Relaxed structures: Fddd Sc2Te3(001) on F-43m YNiBi(110)

2 cells of Sc2Te3(001) on 3 of YNiBi(110), with [100] along [1-1-2]; the film is strained by −4.7% and −4.8% in the plane and +2.8% along its normal. The learned potential PET-MAD placed the film on the substrate, for up to three pairs of terminations. DFT then relaxed up to 6 Å on each side of the interface, with the rest of the substrate held and the rest of the film rigid, and the same atoms of each slab alone.

The interface (30 Bi, 30 Ni, 32 Sc, 48 Te and 30 Y atoms), relaxed in r2SCAN+rVV10:
170
Lattice="4.5449 6.4275 0 -9.0898 6.4275 0 0 0 60.48" pbc="T T F"
Bi -6.817 6.468 7.028
Bi -2.272 6.468 7.028
Bi 2.273 6.468 7.028
Y -2.275 3.206 7.199
Y -6.82 9.633 7.199
Y -2.275 9.633 7.199
Ni -0.003 1.529 7.353
Ni -4.548 7.956 7.353
Ni -0.003 7.956 7.353
Bi -4.548 3.231 9.436
Bi -0.003 3.231 9.436
Ni -6.818 4.821 9.405
Ni -2.273 4.821 9.405
Ni 2.272 4.821 9.405
Y -4.546 6.426 9.416
Y -0.001 6.426 9.416
Y 4.544 6.426 9.416
Bi -4.548 9.659 9.436
Ni 0 1.607 11.713
Y -2.272 3.214 11.713
Y 2.272 3.214 11.713
Bi -6.817 6.428 11.713
Bi -2.273 6.428 11.713
Bi 2.273 6.427 11.713
Ni -4.545 8.034 11.713
Ni 0 8.034 11.713
Y -2.272 9.641 11.713
Y 0 0 13.985
Bi -4.545 3.214 13.985
Bi 0 3.214 13.985
Ni -6.817 4.821 13.985
Ni -2.272 4.821 13.985
Ni 2.272 4.821 13.985
Y -4.545 6.428 13.985
Y 0 6.428 13.985
Bi -4.545 9.641 13.985
Ni 0 1.607 16.258
Y -2.272 3.214 16.258
Y 2.273 3.214 16.258
Bi -6.817 6.428 16.258
Bi -2.273 6.428 16.258
Bi 2.273 6.427 16.258
Ni -4.545 8.034 16.258
Ni 0 8.034 16.258
Y -2.272 9.641 16.258
Y 0 0 18.53
Bi -4.545 3.214 18.53
Bi 0 3.214 18.53
Ni -6.817 4.821 18.53
Ni -2.272 4.821 18.53
Ni 2.272 4.821 18.53
Y -4.545 6.428 18.53
Y 0 6.428 18.53
Bi -4.545 9.641 18.53
Ni 0 1.607 20.803
Y -2.272 3.214 20.803
Y 2.273 3.214 20.803
Bi -6.817 6.428 20.803
Bi -2.273 6.428 20.803
Bi 2.273 6.427 20.803
Ni -4.545 8.034 20.803
Ni 0 8.034 20.803
Y -2.272 9.641 20.803
Ni -2.282 4.823 23.035
Bi -0.028 9.624 23.036
Bi -0.005 3.201 23.06
Ni -6.82 4.838 23.083
Ni 2.28 4.824 23.079
Y -4.555 6.425 23.093
Y 0.007 6.41 23.071
Bi -4.529 9.635 23.061
Y -4.547 12.845 23.122
Y -2.342 3.171 25.233
Bi -2.265 6.436 25.327
Ni -4.515 8.03 25.334
Ni -0.028 7.978 25.321
Y -6.799 9.621 25.286
Y -2.248 9.677 25.344
Ni -0.027 1.572 25.395
Bi 2.213 6.416 25.438
Bi -6.776 6.451 25.457
Bi -0.055 3.426 27.329
Ni -2.268 4.786 27.514
Bi -0.013 9.628 27.492
Bi -4.549 9.792 27.469
Ni 2.243 4.8 27.625
Y 0.001 0.069 27.724
Ni -6.745 4.92 27.651
Y -4.349 6.546 27.781
Y -0.183 6.518 27.822
Sc -2.851 3.786 29.836
Te -0.64 1.866 30.147
Te -5.675 5.198 30.106
Te 1.593 5.236 30.067
Te -2.875 8.1 30.147
Sc -5.268 9.839 30.268
Te 0.44 8.416 32.024
Te -1.857 5.177 32.215
Sc -4.218 6.678 32.185
Te -4.156 11.56 32.246
Sc 0.394 3.552 32.254
Sc 2.644 6.76 32.293
Te -6.506 8.264 32.288
Sc -1.938 9.84 32.251
Te -0.69 1.858 34.347
Sc -3.056 3.495 34.29
Te -5.383 5.13 34.328
Te 1.444 5.204 34.36
Te -3.014 8.222 34.36
Sc -5.312 9.925 34.363
Sc 0.364 3.5 36.478
Te -1.96 5.165 36.455
Te -6.406 8.261 36.458
Te 0.412 8.261 36.458
Sc -1.909 9.927 36.478
Te -4.232 11.593 36.455
Te -0.8 1.848 38.577
Sc -3.045 3.499 38.554
Te -5.286 5.156 38.575
Te 1.531 5.156 38.575
Sc -7.591 6.71 38.6
Sc -0.774 6.71 38.6
Te -3.072 8.276 38.577
Sc -5.317 9.927 38.554
Sc 0.364 3.5 40.674
Te -1.981 5.132 40.697
Te -6.383 8.294 40.698
Te 0.434 8.294 40.698
Sc -1.908 9.928 40.674
Te -4.253 11.559 40.697
Te -0.84 1.92 42.81
Te -5.252 5.082 42.808
Te 1.566 5.082 42.808
Sc -7.59 6.713 42.832
Sc -0.773 6.713 42.832
Te -3.112 8.347 42.81
Sc 0.364 3.497 44.909
Te -1.937 5.061 44.932
Te -6.42 8.369 44.928
Te 0.397 8.369 44.928
Sc -1.909 9.925 44.909
Te -4.21 11.488 44.932
Sc -4.18 6.712 44.95
Sc 2.638 6.712 44.95
Te -0.823 1.95 47.05
Te -5.268 5.047 47.05
Te 1.549 5.047 47.05
Sc -7.59 6.713 47.03
Sc -0.772 6.713 47.03
Te -3.096 8.378 47.05
Sc -4.181 6.712 49.095
Sc 2.636 6.712 49.095
Te -1.865 5.06 49.164
Te -6.496 8.364 49.161
Te 0.321 8.364 49.161
Te -4.138 11.487 49.164
Te -0.69 2.015 51.115
Te -5.399 4.986 51.118
Te 1.419 4.986 51.118
Te -2.963 8.443 51.115
Sc -7.591 6.713 51.342
Sc -0.773 6.713 51.342
Sc -3.046 3.498 51.361
Sc -5.319 9.926 51.361
Sc -4.184 6.715 52.907
Sc 2.634 6.715 52.907
Te -1.968 5.145 53.476
Te -6.399 8.279 53.474
Te 0.418 8.279 53.474
Te -4.24 11.573 53.476

The strained slab of Fddd Sc2Te3(001) alone (32 Sc and 48 Te atoms), relaxed in r2SCAN+rVV10:
80
Lattice="4.5449 6.4275 0 -9.0898 6.4275 0 0 0 38.4" pbc="T T F"
Te -0.861 1.907 7.46
Te -5.288 5.036 7.46
Te 1.529 5.036 7.46
Te -3.133 8.334 7.46
Sc -3.074 3.472 7.977
Sc -5.346 9.9 7.977
Sc 0.334 3.471 9.606
Sc -4.21 6.686 9.581
Sc 2.607 6.685 9.582
Sc -1.938 9.899 9.606
Te -1.864 5.193 9.795
Te -6.556 8.177 9.793
Te 0.261 8.177 9.793
Te -4.136 11.62 9.795
Te -0.753 1.819 11.77
Sc -3.074 3.47 11.836
Te -5.394 5.124 11.769
Te 1.423 5.124 11.769
Te -3.025 8.247 11.77
Sc -5.347 9.898 11.836
Sc 0.336 3.472 13.925
Te -1.987 5.138 13.902
Te -6.433 8.233 13.905
Te 0.384 8.233 13.905
Sc -1.936 9.9 13.925
Te -4.26 11.565 13.902
Te -0.827 1.82 16.024
Sc -3.072 3.471 16.001
Te -5.314 5.128 16.022
Te 1.503 5.128 16.022
Sc -7.619 6.682 16.048
Sc -0.801 6.682 16.048
Te -3.1 8.248 16.024
Sc -5.345 9.899 16.001
Sc 0.337 3.472 18.122
Te -2.009 5.104 18.144
Te -6.411 8.266 18.145
Te 0.407 8.266 18.145
Sc -1.936 9.9 18.122
Te -4.281 11.531 18.144
Te -0.868 1.892 20.257
Te -5.279 5.054 20.255
Te 1.538 5.054 20.255
Sc -7.618 6.686 20.279
Sc -0.801 6.686 20.279
Te -3.14 8.319 20.257
Sc 0.336 3.469 22.356
Te -1.965 5.033 22.379
Sc -4.207 6.685 22.398
Sc 2.61 6.685 22.398
Te -6.448 8.342 22.375
Te 0.37 8.342 22.375
Sc -1.936 9.897 22.356
Te -4.237 11.461 22.379
Te -0.851 1.922 24.497
Te -5.296 5.019 24.497
Te 1.521 5.019 24.497
Sc -7.617 6.686 24.477
Sc -0.8 6.686 24.477
Te -3.123 8.35 24.497
Sc -4.209 6.685 26.542
Sc 2.608 6.685 26.542
Te -1.893 5.032 26.611
Te -6.524 8.337 26.608
Te 0.294 8.337 26.608
Te -4.165 11.46 26.611
Te -0.718 1.988 28.562
Te -5.426 4.958 28.565
Te 1.391 4.958 28.565
Te -2.991 8.415 28.562
Sc -3.074 3.471 28.808
Sc -7.618 6.686 28.79
Sc -0.801 6.686 28.79
Sc -5.346 9.898 28.808
Sc -4.212 6.688 30.354
Sc 2.606 6.688 30.354
Te -1.995 5.118 30.923
Te -6.427 8.251 30.921
Te 0.39 8.251 30.921
Te -4.268 11.545 30.923
